Relaxed point defects in PtSn2HfPb2O12 (P2/c)

Each is one defect in a periodic cell, named by the atoms that it adds and removes. Nearby atoms may have rearranged, and its site needn't be the most stable one. Unless it was free, the lattice is the bulk crystal's, which may come from another functional.

Hf in place of one O atom (Hf9O95Pb16Pt8Sn16, charge +4), loosely relaxed in r2SCAN:
144
Lattice="9.6699 -5.7851 -0.0147 9.6699 5.7851 -0.0147 -0.5813 0 15.9308" pbc="T T T"
O 8.53 -3.591 0.192
O 13.281 -0.471 0.283
O 18.463 -0.513 0.262
O 3.657 -0.402 0.254
O 8.536 -0.388 0.291
O 8.486 2.421 0.364
O 13.356 2.366 0.447
O 13.398 -3.365 0.529
Pb 7.276 -1.827 1.316
Pb 12.077 -1.823 1.393
Sn 14.389 0.938 1.429
Sn 4.84 0.982 1.416
Sn 9.573 1.076 1.43
Pb 7.239 3.963 1.373
Pb 12.125 3.968 1.431
Sn 9.458 -4.821 1.539
O 10.963 -3.639 2.111
O 6.193 -3.642 2.169
O 6.201 2.175 2.245
O 5.725 -0.695 2.257
O 15.36 -0.686 2.305
O 10.566 -0.608 2.255
O 10.962 2.255 2.269
O 0.97 -0.551 2.367
O 8.381 -2.363 3.07
O 3.61 0.534 3.064
O 13.224 0.527 3.092
O 17.999 0.494 3.111
O 8.417 0.557 3.078
O 8.362 3.468 3.149
O 13.143 -2.339 3.19
O 13.218 3.443 3.173
Pt 9.521 -0.911 3.941
Hf 7.017 -3.883 4.033
Hf 11.935 -3.95 3.97
Pt 4.705 -0.901 3.982
Pt 14.333 -0.921 3.999
Hf 7.103 1.878 4.036
Hf 11.92 1.861 4.028
Pt 9.521 4.877 4.003
O 10.728 -2.326 4.731
O 5.93 -2.279 4.788
O 5.898 3.483 4.803
O 10.759 3.505 4.787
O 10.581 0.547 4.855
O 0.909 0.568 4.9
O 5.761 0.572 4.869
O 15.4 0.563 4.869
O 3.607 -0.611 5.625
O 8.44 -0.63 5.609
O 8.121 -3.593 5.698
O 12.929 -3.618 5.679
O 13.252 -0.623 5.65
O 8.139 2.205 5.727
O 12.958 2.201 5.716
O 8.44 5.142 5.656
Sn 9.416 -4.846 6.617
Pb 7.03 -1.854 6.643
Pb 11.802 -1.888 6.572
Sn 4.589 0.946 6.604
Sn 9.436 0.934 6.603
Sn 14.248 0.941 6.624
Pb 6.978 3.931 6.628
Pb 11.833 3.944 6.613
O 5.81 -3.502 7.494
O 10.612 -3.5 7.502
O 5.796 2.279 7.483
O 10.638 2.288 7.479
O 10.512 -0.551 7.612
O 5.666 -0.541 7.621
O 15.321 -0.539 7.639
O 0.834 -0.532 7.665
O 3.419 0.525 8.277
O 8.269 0.478 8.253
O 13.077 0.513 8.278
O 17.913 0.493 8.261
O 8.116 -2.326 8.446
O 12.916 -2.329 8.381
O 8.096 3.454 8.408
O 12.953 3.469 8.394
Pb 6.9 -3.986 9.285
Pb 11.739 -3.956 9.286
Sn 4.486 -0.968 9.265
Sn 9.37 -0.987 9.278
Sn 14.108 -0.997 9.267
Pb 6.93 1.794 9.251
Pb 11.752 1.842 9.267
Sn 9.311 4.777 9.277
O 5.796 -2.224 10.182
O 10.647 -2.235 10.222
O 5.731 3.513 10.162
O 10.639 3.558 10.195
O 0.617 0.547 10.307
O 5.535 0.54 10.265
O 15.12 0.538 10.262
O 10.355 0.584 10.261
O 3.35 -0.605 11.018
O 8.209 -0.552 11.008
O 17.798 -0.634 11.008
O 12.808 -3.566 11.143
O 7.985 -3.533 11.123
O 13 -0.648 11.088
O 12.816 2.233 11.122
O 8.01 2.294 11.073
Hf 6.84 -1.806 11.82
Hf 6.738 3.842 11.845
Pt 9.177 -4.968 11.901
Pt 14.062 0.84 11.919
Pt 4.433 0.851 11.906
Pt 9.27 0.935 11.893
Hf 11.684 3.894 11.881
Hf 11.666 -1.955 11.97
O 5.591 -3.479 12.632
O 5.571 2.288 12.742
O 10.301 -3.47 12.752
O 5.56 -0.573 12.83
O 10.428 2.347 12.804
O 0.603 -0.622 12.866
O 10.393 -0.469 12.869
O 15.191 -0.53 12.914
O 8.127 0.782 13.535
O 3.43 0.582 13.579
O 7.704 3.573 13.622
O 12.755 3.598 13.619
O 8.203 -5.092 13.732
O 12.588 -2.285 13.729
O 7.885 -2.011 13.653
O 13.257 0.763 13.771
Hf 9.083 -3.347 14.351
Pb 15.77 1.616 14.481
Sn 9.088 4.603 14.485
Sn 13.881 -1.088 14.619
Sn 4.381 -0.944 14.558
Sn 9.224 -0.488 14.604
Pb 6.622 1.867 14.585
Pb 11.649 1.963 14.572
Pb 2.052 1.414 14.893
O 5.581 -2.3 15.434
O 10.216 -2.086 15.397
O 10.559 3.723 15.438
O 5.528 3.479 15.511
O 5.395 0.508 15.648
O 10.249 0.821 15.7
O 15.106 0.278 15.834

Hf in place of one O atom (Hf9O95Pb16Pt8Sn16, charge +6), loosely relaxed in r2SCAN:
144
Lattice="9.6699 -5.7851 -0.0147 9.6699 5.7851 -0.0147 -0.5813 0 15.9308" pbc="T T T"
O 18.208 -0.488 0.234
O 3.731 -0.535 0.316
O 8.541 -0.502 0.306
O 13.376 -0.511 0.307
O 8.435 -3.472 0.434
O 13.227 -3.488 0.429
O 13.252 2.323 0.419
O 8.424 2.323 0.458
Sn 9.628 -4.827 1.311
Pb 7.243 -1.833 1.335
Pb 12.04 -1.845 1.306
Sn 4.785 0.964 1.297
Sn 9.621 0.966 1.333
Sn 14.445 0.98 1.303
Pb 12.049 3.95 1.293
Pb 7.212 3.99 1.294
O 6.092 -3.555 2.225
O 10.925 -3.587 2.233
O 10.922 2.228 2.208
O 6.052 2.258 2.175
O 0.947 -0.608 2.314
O 10.606 -0.61 2.306
O 15.437 -0.568 2.294
O 5.848 -0.539 2.328
O 18.115 0.552 3.021
O 3.654 0.576 3.067
O 8.51 0.586 3.122
O 13.291 0.583 3.052
O 8.286 3.479 3.092
O 13.14 3.517 3.136
O 8.329 -2.277 3.18
O 13.121 -2.292 3.152
Hf 7.072 1.859 3.83
Hf 7.101 -3.91 3.906
Hf 11.969 -3.934 3.904
Pt 4.726 -0.895 3.94
Pt 14.352 -0.896 3.924
Hf 11.991 1.909 3.874
Pt 9.494 4.844 3.909
Pt 9.58 -0.898 3.994
O 5.805 3.438 4.727
O 5.917 -2.3 4.764
O 10.732 -2.337 4.796
O 0.936 0.516 4.85
O 10.631 3.408 4.811
O 5.846 0.508 4.876
O 10.721 0.517 4.917
O 15.45 0.559 4.856
O 8.319 5.073 5.542
O 3.646 -0.644 5.602
O 7.949 2.265 5.628
O 8.116 -3.57 5.719
O 13.454 -0.764 5.713
O 12.92 2.178 5.666
O 12.831 -3.678 5.786
O 8.683 -0.642 5.774
Sn 9.304 -4.997 6.387
Sn 9.419 1.237 6.366
Pb 11.88 -1.861 6.543
Pb 7.037 -1.753 6.513
Sn 4.651 0.923 6.521
Sn 14.237 0.966 6.528
Pb 11.848 3.944 6.532
Pb 6.792 3.956 6.531
O 5.721 -3.373 7.369
O 5.703 2.327 7.534
O 10.672 2.287 7.492
O 0.786 -0.438 7.575
O 5.758 -0.473 7.668
O 15.411 -0.344 7.74
O 10.212 -2.151 7.855
O 3.354 0.348 8.087
O 8.397 0.667 8.087
O 12.987 0.453 8.203
O 8.416 -4.94 8.317
O 13.006 3.46 8.338
O 8.064 3.6 8.288
O 12.924 -2.325 8.461
O 7.907 -2.182 8.636
Pb 6.498 -3.943 9.192
Sn 9.355 4.78 9.243
Sn 4.532 -0.998 9.266
Sn 14.126 -0.944 9.312
Sn 9.224 -0.645 9.314
Pb 6.941 1.946 9.276
Pb 11.833 1.917 9.312
Hf 9.451 -3.416 9.357
Pb 2.916 1.652 9.572
O 10.472 -5.009 10.125
O 5.241 0.827 10.124
O 10.739 3.68 10.148
O 10.319 0.753 10.244
O 5.797 3.62 10.21
O 5.72 -2.219 10.279
O 10.462 -2.049 10.393
O 15.174 0.53 10.375
O 8.122 -3.511 10.916
O 17.921 -0.585 10.935
O 3.299 -0.461 10.991
O 12.931 -0.527 11.007
O 8.038 -0.448 10.999
O 8.054 2.349 11.058
O 12.91 2.324 11.12
O 12.986 -3.371 11.381
Pt 9.321 -4.92 11.901
Pt 9.201 0.95 11.944
Hf 6.82 -1.883 11.994
Pt 4.472 0.893 12.021
Pt 14.055 0.879 11.969
Hf 11.686 3.892 11.973
Hf 6.827 3.963 11.965
Hf 11.629 -1.737 12.069
O 5.692 -3.548 12.736
O 10.48 -3.492 12.745
O 10.456 2.323 12.729
O 5.498 -0.621 12.827
O 15.113 -0.588 12.848
O 0.707 -0.536 12.848
O 5.708 2.279 12.771
O 10.275 -0.486 12.874
O 17.817 0.535 13.443
O 7.887 -2.243 13.637
O 8.114 0.589 13.569
O 12.923 0.558 13.567
O 7.864 3.573 13.641
O 12.644 -2.189 13.721
O 3.406 0.604 13.656
O 12.711 3.57 13.656
Pb 6.755 -3.965 14.593
Pb 11.553 -3.951 14.574
Sn 4.342 -0.987 14.618
Sn 13.976 -0.956 14.604
Sn 9.13 -0.948 14.6
Pb 11.532 1.84 14.579
Pb 6.74 1.856 14.617
Sn 9.158 4.82 14.558
O 10.346 -2.296 15.446
O 10.369 3.492 15.426
O 5.57 -2.313 15.456
O 5.528 3.492 15.458
O 0.539 0.526 15.587
O 5.41 0.513 15.607
O 10.2 0.54 15.599
O 15.042 0.543 15.577

Hf in place of one O atom (Hf9O95Pb16Pt8Sn16, charge +5, atomic moments summing to 0.9 μB), loosely relaxed in r2SCAN:
144
Lattice="9.6699 -5.7851 -0.0147 9.6699 5.7851 -0.0147 -0.5813 0 15.9308" pbc="T T T"
O 3.73 -0.536 0.306
O 8.545 -0.502 0.296
O 13.375 -0.514 0.312
O 18.209 -0.5 0.265
O 8.43 -3.476 0.443
O 13.222 -3.495 0.427
O 13.247 2.318 0.415
O 8.416 2.315 0.459
Sn 9.627 -4.827 1.322
Pb 7.251 -1.832 1.328
Pb 12.041 -1.85 1.305
Sn 4.786 0.961 1.29
Sn 9.625 0.965 1.329
Sn 14.444 0.982 1.304
Pb 12.049 3.95 1.289
Pb 7.206 3.981 1.297
O 6.098 -3.558 2.221
O 10.927 -3.588 2.238
O 10.923 2.227 2.212
O 6.052 2.252 2.178
O 0.957 -0.605 2.323
O 10.605 -0.614 2.298
O 15.44 -0.571 2.286
O 5.848 -0.548 2.302
O 13.291 0.59 3.048
O 18.12 0.556 3.029
O 3.655 0.571 3.056
O 8.508 0.586 3.113
O 8.293 3.483 3.096
O 13.148 3.514 3.122
O 8.337 -2.275 3.174
O 13.123 -2.29 3.152
Hf 7.084 1.87 3.839
Hf 7.108 -3.902 3.907
Hf 11.979 -3.935 3.907
Pt 4.734 -0.898 3.924
Pt 14.356 -0.885 3.923
Hf 11.991 1.918 3.886
Pt 9.504 4.851 3.919
Pt 9.585 -0.892 3.99
O 5.813 3.449 4.731
O 5.929 -2.298 4.751
O 10.738 -2.336 4.796
O 15.454 0.569 4.848
O 10.653 3.425 4.816
O 0.942 0.521 4.864
O 5.855 0.509 4.858
O 10.716 0.53 4.911
O 8.328 5.075 5.55
O 3.671 -0.659 5.584
O 7.971 2.269 5.627
O 8.13 -3.567 5.715
O 13.427 -0.717 5.686
O 12.933 2.201 5.663
O 12.858 -3.678 5.768
O 8.685 -0.641 5.767
Sn 9.305 -5.001 6.41
Sn 9.422 1.231 6.378
Pb 11.897 -1.863 6.532
Pb 7.046 -1.762 6.513
Sn 4.672 0.906 6.519
Sn 14.242 0.981 6.527
Pb 6.803 3.954 6.541
Pb 11.861 3.965 6.556
O 5.732 -3.363 7.358
O 5.743 2.305 7.514
O 10.687 2.277 7.487
O 0.788 -0.443 7.601
O 5.8 -0.487 7.666
O 15.43 -0.332 7.718
O 10.245 -2.13 7.868
O 3.415 0.314 8.043
O 8.406 0.655 8.093
O 13.032 0.515 8.22
O 8.41 -4.93 8.318
O 13.024 -2.242 8.347
O 8.071 3.588 8.3
O 13.008 3.46 8.353
O 7.946 -2.215 8.64
Pb 6.507 -3.916 9.194
Sn 4.515 -0.964 9.268
Sn 14.149 -0.913 9.304
Sn 9.234 -0.665 9.314
Pb 6.933 1.932 9.282
Pb 11.834 1.928 9.324
Sn 9.328 4.783 9.279
Hf 9.487 -3.441 9.377
Pb 2.772 1.735 9.458
O 5.24 0.833 10.117
O 10.33 -5.101 10.21
O 10.321 0.743 10.242
O 5.806 3.63 10.198
O 10.71 3.652 10.162
O 5.723 -2.195 10.263
O 10.437 -2.046 10.418
O 15.171 0.551 10.374
O 8.11 -3.522 10.919
O 17.861 -0.603 10.977
O 3.293 -0.487 10.996
O 8.042 -0.456 10.995
O 12.934 -0.529 11.006
O 8.052 2.338 11.068
O 12.905 2.33 11.135
O 13.006 -3.354 11.344
Pt 9.258 -4.941 11.936
Pt 9.209 0.936 11.945
Hf 6.811 -1.875 11.986
Pt 4.446 0.899 11.99
Pt 14.049 0.883 11.971
Hf 6.798 3.935 11.974
Hf 11.682 3.914 11.964
Hf 11.658 -1.782 12.058
O 5.685 -3.537 12.734
O 10.464 -3.513 12.749
O 10.454 2.315 12.732
O 5.482 -0.618 12.815
O 5.685 2.272 12.768
O 0.666 -0.558 12.864
O 15.105 -0.592 12.85
O 10.294 -0.503 12.87
O 17.795 0.549 13.528
O 7.877 -2.232 13.635
O 3.384 0.603 13.638
O 8.12 0.587 13.571
O 12.929 0.563 13.576
O 12.632 -2.189 13.743
O 7.848 3.566 13.655
O 12.693 3.573 13.659
Pb 6.74 -3.954 14.596
Pb 11.535 -3.964 14.571
Sn 4.334 -0.982 14.598
Sn 9.14 -0.953 14.588
Sn 13.973 -0.956 14.607
Pb 6.736 1.85 14.61
Pb 11.527 1.843 14.57
Sn 9.14 4.815 14.576
O 10.353 3.483 15.439
O 5.561 -2.305 15.452
O 10.336 -2.308 15.455
O 5.522 3.487 15.458
O 0.541 0.51 15.61
O 5.403 0.514 15.595
O 10.206 0.534 15.599
O 15.04 0.541 15.582

Pb in place of one O atom (Hf8O95Pb17Pt8Sn16, charge +2), loosely relaxed in r2SCAN:
144
Lattice="9.6699 -5.7851 -0.0147 9.6699 5.7851 -0.0147 -0.5813 0 15.9308" pbc="T T T"
O 3.736 -0.543 0.321
O 8.596 -0.534 0.311
O 13.385 -0.534 0.324
O 18.248 -0.527 0.271
O 8.42 -3.499 0.449
O 13.238 -3.505 0.43
O 13.267 2.302 0.401
O 8.44 2.291 0.458
Sn 9.65 -4.829 1.313
Pb 12.068 -1.875 1.332
Pb 7.255 -1.835 1.312
Sn 9.656 0.944 1.333
Sn 4.796 0.955 1.317
Sn 14.456 0.96 1.297
Pb 7.237 3.946 1.3
Pb 12.081 3.916 1.31
O 6.107 -3.575 2.189
O 6.105 2.205 2.21
O 10.962 2.192 2.224
O 10.938 -3.591 2.268
O 0.988 -0.612 2.29
O 5.834 -0.591 2.289
O 10.673 -0.603 2.337
O 15.485 -0.6 2.259
O 18.132 0.523 3.002
O 13.334 0.586 3.043
O 8.349 -2.301 3.145
O 8.5 0.543 3.066
O 3.642 0.563 3.061
O 8.347 3.425 3.083
O 13.176 3.463 3.111
O 13.149 -2.295 3.173
Hf 7.127 -3.916 3.87
Pt 4.72 -0.921 3.917
Pt 14.411 -0.882 3.912
Hf 7.133 1.841 3.909
Hf 11.976 1.862 3.945
Pt 9.544 4.817 3.88
Hf 11.988 -3.93 3.97
Pt 9.568 -0.908 3.981
O 5.913 -2.345 4.734
O 5.876 3.436 4.737
O 0.936 0.514 4.832
O 5.806 0.528 4.84
O 15.503 0.573 4.825
O 10.747 3.444 4.762
O 10.731 -2.322 4.867
O 10.67 0.517 4.916
O 3.621 -0.657 5.538
O 8.326 4.977 5.481
O 8.474 -0.635 5.63
O 13.377 -0.563 5.562
O 8.137 -3.623 5.672
O 8.08 2.15 5.689
O 12.988 2.208 5.672
O 12.874 -3.632 5.781
Sn 9.265 -5.111 6.368
Pb 7.01 -1.862 6.521
Pb 11.94 -1.67 6.531
Sn 4.635 0.873 6.533
Sn 9.441 0.967 6.586
Sn 14.328 0.994 6.55
Pb 6.875 3.832 6.579
Pb 11.873 3.934 6.588
O 5.854 -3.469 7.488
O 5.702 2.263 7.535
O 10.65 2.296 7.486
O 5.781 -0.574 7.608
O 0.748 -0.537 7.572
O 15.351 -0.503 7.618
O 10.401 -0.591 7.668
O 3.438 0.187 8.012
O 13.051 0.516 8.149
O 8.193 0.649 8.239
O 17.905 0.605 8.218
O 12.885 -2.243 8.345
O 13.017 3.377 8.37
O 8.061 3.539 8.374
Pb 10.018 -3.423 8.5
O 8.133 -2.215 8.495
Sn 4.547 -1.036 9.239
Pb 6.803 -3.959 9.337
Sn 14.102 -0.921 9.255
Pb 6.889 1.939 9.342
Pb 11.792 1.854 9.287
Sn 9.289 4.832 9.296
Sn 9.186 -0.67 9.399
Pb 2.809 1.589 9.613
O 10.17 -5.032 10.168
O 5.836 -2.182 10.215
O 10.467 -2.065 10.192
O 15.031 0.639 10.237
O 5.287 0.755 10.162
O 5.762 3.644 10.208
O 10.679 3.673 10.155
O 10.24 0.8 10.288
O 3.331 -0.54 11.034
O 12.88 -0.503 10.967
O 17.755 -0.548 10.981
O 8.02 -3.498 11.055
O 8.024 -0.458 11.088
O 12.859 2.319 11.112
O 8.004 2.36 11.141
O 13.082 -3.262 11.472
Pt 9.19 -4.904 11.9
Hf 11.624 -1.87 11.935
Pt 14.016 0.886 11.935
Hf 11.656 3.911 11.926
Hf 6.816 -1.92 12.002
Pt 4.465 0.893 12.031
Pt 9.192 0.953 11.987
Hf 6.785 3.934 11.985
O 10.441 -3.503 12.688
O 5.626 -3.535 12.751
O 5.473 -0.653 12.848
O 15.076 -0.592 12.825
O 0.645 -0.547 12.812
O 10.297 -0.524 12.839
O 5.674 2.273 12.814
O 10.433 2.336 12.757
O 8.142 0.603 13.64
O 12.985 0.636 13.616
O 17.79 0.571 13.559
O 7.878 -2.23 13.673
O 3.419 0.66 13.699
O 7.833 3.592 13.677
O 12.66 3.613 13.659
O 12.516 -2.088 13.757
Pb 11.53 -3.914 14.542
Pb 6.722 -3.969 14.59
Sn 4.326 -0.985 14.606
Sn 9.176 -0.958 14.578
Sn 13.953 -0.956 14.583
Pb 6.728 1.843 14.627
Pb 11.533 1.865 14.558
Sn 9.166 4.832 14.551
O 5.55 -2.321 15.455
O 10.317 -2.328 15.498
O 5.507 3.479 15.459
O 10.363 3.497 15.451
O 0.557 0.538 15.582
O 5.431 0.481 15.633
O 10.241 0.528 15.601
O 15.056 0.505 15.588

Pb in place of one O atom (Hf8O95Pb17Pt8Sn16, charge +4), loosely relaxed in r2SCAN:
144
Lattice="9.6699 -5.7851 -0.0147 9.6699 5.7851 -0.0147 -0.5813 0 15.9308" pbc="T T T"
O 18.238 -0.511 0.237
O 3.731 -0.535 0.328
O 8.597 -0.542 0.335
O 13.389 -0.538 0.305
O 8.43 -3.492 0.436
O 13.244 -3.496 0.432
O 8.442 2.299 0.449
O 13.285 2.31 0.408
Sn 9.646 -4.829 1.305
Pb 12.065 -1.864 1.334
Pb 7.236 -1.837 1.322
Sn 9.646 0.949 1.339
Sn 14.463 0.949 1.293
Sn 4.792 0.955 1.332
Pb 7.236 3.95 1.291
Pb 12.088 3.915 1.322
O 6.104 -3.58 2.195
O 6.097 2.211 2.212
O 10.964 2.191 2.217
O 10.934 -3.59 2.263
O 0.972 -0.62 2.275
O 5.816 -0.593 2.33
O 15.489 -0.596 2.279
O 10.679 -0.592 2.358
O 18.124 0.516 2.996
O 13.338 0.568 3.039
O 8.492 0.533 3.068
O 3.633 0.568 3.086
O 8.332 3.416 3.077
O 13.162 3.463 3.137
O 8.331 -2.31 3.153
O 13.146 -2.301 3.176
Hf 7.115 -3.93 3.874
Pt 14.405 -0.899 3.921
Hf 7.125 1.821 3.898
Hf 11.973 1.826 3.927
Pt 9.53 4.804 3.862
Hf 11.971 -3.92 3.962
Pt 4.698 -0.917 3.952
Pt 9.554 -0.92 3.986
O 5.848 3.412 4.75
O 10.719 3.411 4.736
O 5.888 -2.354 4.758
O 0.932 0.501 4.81
O 10.716 -2.327 4.876
O 5.789 0.529 4.866
O 10.658 0.503 4.924
O 15.498 0.555 4.85
O 8.312 4.954 5.47
O 3.585 -0.632 5.591
O 8.437 -0.632 5.626
O 13.369 -0.595 5.583
O 8.146 -3.63 5.681
O 8.056 2.144 5.692
O 12.974 2.173 5.677
O 12.833 -3.625 5.824
Sn 9.264 -5.131 6.331
Pb 6.985 -1.864 6.526
Sn 4.62 0.903 6.536
Pb 11.831 3.882 6.535
Pb 11.926 -1.685 6.551
Sn 9.423 0.96 6.572
Sn 14.324 0.971 6.565
Pb 6.862 3.819 6.569
O 5.846 -3.483 7.516
O 0.77 -0.52 7.541
O 10.631 2.28 7.499
O 5.696 -0.566 7.617
O 15.347 -0.525 7.647
O 5.663 2.282 7.571
O 10.382 -0.616 7.659
O 3.348 0.289 8.108
O 13.019 0.439 8.152
O 8.174 0.648 8.232
O 8.333 -5.11 8.259
O 13.005 3.402 8.335
O 8.054 3.571 8.365
Pb 10.009 -3.365 8.47
O 12.82 -2.351 8.5
O 8.139 -2.214 8.48
Sn 4.549 -1.076 9.253
Sn 14.105 -0.957 9.284
Pb 11.801 1.854 9.278
Pb 6.9 1.959 9.348
Sn 9.332 4.832 9.26
Pb 6.812 -3.975 9.357
Sn 9.175 -0.65 9.406
Pb 2.871 1.522 9.636
O 10.362 -4.957 10.127
O 5.232 0.784 10.135
O 10.72 3.707 10.136
O 5.854 -2.179 10.23
O 10.448 -2.051 10.205
O 15.019 0.643 10.227
O 5.77 3.637 10.244
O 10.24 0.818 10.29
O 17.839 -0.522 10.929
O 8.075 -3.476 11.032
O 3.299 -0.476 11
O 12.894 -0.524 10.988
O 8.007 -0.427 11.085
O 12.875 2.325 11.091
O 8.023 2.382 11.131
O 12.991 -3.374 11.371
Pt 9.275 -4.876 11.87
Hf 11.547 -1.789 11.947
Pt 14.026 0.888 11.934
Hf 11.648 3.879 11.947
Hf 6.838 -1.918 12.018
Pt 4.48 0.885 12.035
Pt 9.181 0.974 11.992
Hf 6.838 3.982 11.99
O 5.649 -3.538 12.739
O 10.468 -3.479 12.702
O 15.095 -0.579 12.818
O 0.694 -0.526 12.805
O 10.272 -0.501 12.849
O 5.695 2.28 12.79
O 10.443 2.342 12.757
O 5.494 -0.627 12.851
O 17.801 0.541 13.449
O 8.127 0.598 13.635
O 12.967 0.62 13.596
O 12.692 3.615 13.646
O 7.901 -2.243 13.674
O 12.589 -2.136 13.655
O 3.47 0.677 13.719
O 7.855 3.589 13.671
Pb 11.56 -3.909 14.547
Sn 9.184 4.839 14.54
Pb 6.749 -3.987 14.584
Sn 4.337 -0.984 14.628
Sn 13.958 -0.96 14.568
Sn 9.158 -0.95 14.604
Pb 6.719 1.847 14.627
Pb 11.547 1.865 14.58
O 5.57 -2.325 15.445
O 10.389 3.511 15.439
O 10.36 -2.299 15.469
O 5.507 3.48 15.451
O 10.231 0.539 15.601
O 15.056 0.507 15.571
O 0.543 0.565 15.555
O 5.446 0.473 15.661

Pb in place of one O atom (Hf8O95Pb17Pt8Sn16, charge +3, atomic moments summing to 0.9 μB), loosely relaxed in r2SCAN:
144
Lattice="9.6699 -5.7851 -0.0147 9.6699 5.7851 -0.0147 -0.5813 0 15.9308" pbc="T T T"
O 3.735 -0.54 0.325
O 8.6 -0.542 0.326
O 13.387 -0.539 0.314
O 18.239 -0.516 0.251
O 8.426 -3.496 0.444
O 13.24 -3.503 0.43
O 13.276 2.307 0.404
O 8.441 2.295 0.452
Sn 9.648 -4.83 1.31
Pb 12.066 -1.871 1.332
Pb 7.243 -1.835 1.317
Sn 9.651 0.946 1.336
Sn 4.794 0.955 1.325
Sn 14.459 0.954 1.294
Pb 7.237 3.947 1.295
Pb 12.085 3.916 1.317
O 6.104 -3.577 2.192
O 6.1 2.208 2.211
O 10.963 2.192 2.218
O 10.936 -3.591 2.265
O 0.974 -0.621 2.279
O 5.825 -0.591 2.314
O 10.679 -0.596 2.349
O 15.487 -0.597 2.265
O 18.127 0.519 3
O 13.338 0.577 3.042
O 8.339 -2.304 3.149
O 8.498 0.539 3.066
O 3.637 0.566 3.075
O 8.339 3.419 3.08
O 13.169 3.464 3.125
O 13.149 -2.298 3.174
Hf 7.121 -3.92 3.872
Pt 4.708 -0.919 3.937
Pt 14.412 -0.891 3.915
Hf 7.128 1.827 3.902
Hf 11.973 1.843 3.933
Pt 9.534 4.809 3.871
Hf 11.981 -3.922 3.967
Pt 9.563 -0.915 3.983
O 5.903 -2.348 4.75
O 5.865 3.424 4.74
O 10.731 3.425 4.746
O 0.933 0.508 4.817
O 15.505 0.563 4.836
O 10.725 -2.325 4.871
O 5.796 0.528 4.856
O 10.667 0.507 4.922
O 8.322 4.959 5.478
O 3.602 -0.648 5.567
O 8.454 -0.632 5.624
O 13.395 -0.591 5.582
O 8.146 -3.628 5.674
O 8.064 2.147 5.69
O 12.981 2.186 5.671
O 12.853 -3.629 5.803
Sn 9.267 -5.121 6.348
Pb 7.002 -1.86 6.526
Pb 11.934 -1.67 6.542
Sn 4.625 0.887 6.537
Sn 9.429 0.965 6.579
Sn 14.33 0.983 6.556
Pb 6.865 3.825 6.573
Pb 11.849 3.902 6.558
O 5.851 -3.473 7.5
O 10.637 2.287 7.493
O 5.735 -0.572 7.614
O 0.759 -0.528 7.556
O 15.361 -0.505 7.639
O 5.677 2.278 7.554
O 10.384 -0.599 7.664
O 3.394 0.235 8.059
O 13.037 0.483 8.148
O 8.288 -5.138 8.247
O 8.177 0.648 8.232
O 13.011 3.387 8.35
O 12.848 -2.274 8.417
O 8.054 3.559 8.368
Pb 10.016 -3.398 8.493
O 8.139 -2.221 8.487
Sn 4.543 -1.056 9.248
Pb 6.802 -3.968 9.345
Sn 14.107 -0.935 9.269
Pb 6.894 1.95 9.345
Pb 11.796 1.854 9.283
Sn 9.309 4.833 9.279
Sn 9.175 -0.661 9.4
Pb 2.848 1.566 9.617
O 5.253 0.773 10.147
O 10.701 3.694 10.145
O 10.261 -5.004 10.156
O 5.842 -2.181 10.225
O 10.449 -2.054 10.202
O 15.023 0.647 10.234
O 5.768 3.642 10.229
O 10.227 0.821 10.281
O 8.045 -3.487 11.043
O 3.316 -0.509 11.024
O 12.885 -0.512 10.979
O 17.796 -0.536 10.953
O 8.014 -0.441 11.087
O 12.865 2.321 11.101
O 8.012 2.371 11.137
O 13.046 -3.321 11.428
Pt 9.231 -4.892 11.883
Hf 11.572 -1.825 11.938
Pt 14.019 0.887 11.936
Hf 11.651 3.895 11.937
Hf 6.827 -1.923 12.011
Pt 4.474 0.886 12.035
Pt 9.185 0.965 11.989
Hf 6.814 3.96 11.99
O 5.639 -3.539 12.746
O 10.452 -3.491 12.696
O 15.084 -0.586 12.821
O 0.671 -0.535 12.81
O 10.283 -0.512 12.842
O 5.689 2.275 12.8
O 10.438 2.34 12.755
O 5.487 -0.641 12.851
O 17.788 0.547 13.499
O 8.138 0.601 13.639
O 12.972 0.626 13.605
O 7.891 -2.239 13.675
O 12.559 -2.118 13.697
O 3.461 0.676 13.719
O 7.845 3.588 13.676
O 12.677 3.615 13.653
Pb 11.547 -3.913 14.541
Sn 9.175 4.835 14.546
Pb 6.74 -3.982 14.589
Sn 4.335 -0.986 14.618
Sn 9.165 -0.954 14.592
Sn 13.955 -0.959 14.574
Pb 6.723 1.844 14.626
Pb 11.54 1.865 14.569
O 5.562 -2.325 15.45
O 10.378 3.505 15.445
O 10.342 -2.313 15.479
O 5.505 3.478 15.455
O 10.237 0.532 15.601
O 15.054 0.507 15.577
O 0.546 0.554 15.566
O 5.446 0.472 15.654
